Relaxed surfaces of Cu (Fm-3m)

Miller indices refer to the conventional cell with roughly a = 3.6 Å. A slab's termination, or an adsorbate's site, needn't be the most stable one. Unless it was free, the lattice is the bulk crystal's, which may come from another functional.

A (111) slab (Cu5), relaxed in r2SCAN:
5
Lattice="2.5291 0 0 -1.2645 2.1902 0 0 0 22.3999" pbc="T T F"
Cu 0 0 7.095
Cu 0 1.46 9.137
Cu 1.265 0.73 11.2
Cu 0 0 13.262
Cu 0 1.46 15.305

A (111) slab with H added as an adsorbate (Cu35H), relaxed in r2SCAN with the first 21 atoms held:
36
Lattice="-1.2645 6.5707 0 -6.3227 2.1902 0 0 0 22.3999" pbc="T T F"
Cu 0 0 5.845
Cu -3.794 2.19 5.845
Cu -1.265 2.19 5.845
Cu -5.058 4.38 5.845
Cu -2.529 4.38 5.845
Cu -6.323 6.571 5.845
Cu -3.794 6.571 5.845
Cu -2.529 1.46 7.887
Cu -6.323 3.65 7.887
Cu -3.794 3.65 7.887
Cu -1.265 3.65 7.887
Cu -5.058 5.841 7.887
Cu -2.529 5.841 7.887
Cu -6.323 8.031 7.887
Cu -1.265 0.73 9.95
Cu -5.058 2.92 9.95
Cu -2.529 2.92 9.95
Cu -6.323 5.111 9.95
Cu -3.794 5.111 9.95
Cu -1.265 5.111 9.95
Cu -5.058 7.301 9.95
Cu -6.325 2.213 12.026
Cu -3.794 2.19 12.004
Cu -1.265 2.188 12.001
Cu -5.056 4.381 12.001
Cu -2.508 4.371 12.026
Cu -6.324 6.572 12.001
Cu -3.812 6.557 12.026
Cu -2.547 1.442 14.034
Cu -3.769 3.643 14.034
Cu -2.529 5.841 14.042
Cu -6.329 8.056 14.034
Cu -1.258 3.648 14.107
Cu -6.324 3.657 14.107
Cu -5.063 5.836 14.107
H -6.323 5.111 15.046

A (111) slab with H added as an adsorbate (Cu35H), relaxed in r2SCAN with the first 21 atoms held:
36
Lattice="-1.2645 6.5707 0 -6.3227 2.1902 0 0 0 22.3999" pbc="T T F"
Cu 0 0 5.845
Cu -3.794 2.19 5.845
Cu -1.265 2.19 5.845
Cu -5.058 4.38 5.845
Cu -2.529 4.38 5.845
Cu -6.323 6.571 5.845
Cu -3.794 6.571 5.845
Cu -2.529 1.46 7.887
Cu -6.323 3.65 7.887
Cu -3.794 3.65 7.887
Cu -1.265 3.65 7.887
Cu -5.058 5.841 7.887
Cu -2.529 5.841 7.887
Cu -6.323 8.031 7.887
Cu -1.265 0.73 9.95
Cu -5.058 2.92 9.95
Cu -2.529 2.92 9.95
Cu -6.323 5.111 9.95
Cu -3.794 5.111 9.95
Cu -1.265 5.111 9.95
Cu -5.058 7.301 9.95
Cu -6.32 2.202 12.017
Cu -3.797 2.203 12.017
Cu -1.252 2.186 12.017
Cu -5.058 4.38 11.985
Cu -2.54 4.377 12.017
Cu -6.314 6.563 12.017
Cu -3.803 6.562 12.017
Cu -2.529 1.46 14.033
Cu -1.293 3.657 14.04
Cu -2.509 5.862 14.04
Cu -6.314 8.003 14.04
Cu -6.313 3.656 14.105
Cu -3.803 3.656 14.105
Cu -5.058 5.83 14.105
H -5.058 4.38 15.054

A (111) slab with H added as an adsorbate (Cu35H), relaxed in r2SCAN with the first 21 atoms held:
36
Lattice="-1.2645 6.5707 0 -6.3227 2.1902 0 0 0 22.3999" pbc="T T F"
Cu 0 0 5.845
Cu -3.794 2.19 5.845
Cu -1.265 2.19 5.845
Cu -5.058 4.38 5.845
Cu -2.529 4.38 5.845
Cu -6.323 6.571 5.845
Cu -3.794 6.571 5.845
Cu -2.529 1.46 7.887
Cu -6.323 3.65 7.887
Cu -3.794 3.65 7.887
Cu -1.265 3.65 7.887
Cu -5.058 5.841 7.887
Cu -2.529 5.841 7.887
Cu -6.323 8.031 7.887
Cu -1.265 0.73 9.95
Cu -5.058 2.92 9.95
Cu -2.529 2.92 9.95
Cu -6.323 5.111 9.95
Cu -3.794 5.111 9.95
Cu -1.265 5.111 9.95
Cu -5.058 7.301 9.95
Cu -6.321 2.199 12.006
Cu -3.793 2.194 12.021
Cu -1.258 2.184 12.006
Cu -5.067 4.378 12.006
Cu -2.529 4.38 12.024
Cu -6.326 6.569 12.021
Cu -3.79 6.569 12.021
Cu -2.531 1.458 14.06
Cu -6.323 3.65 14.077
Cu -3.792 3.652 14.061
Cu -1.267 3.651 14.061
Cu -5.059 5.843 14.06
Cu -2.528 5.838 14.061
Cu -6.32 8.031 14.06
H -6.323 3.65 15.579
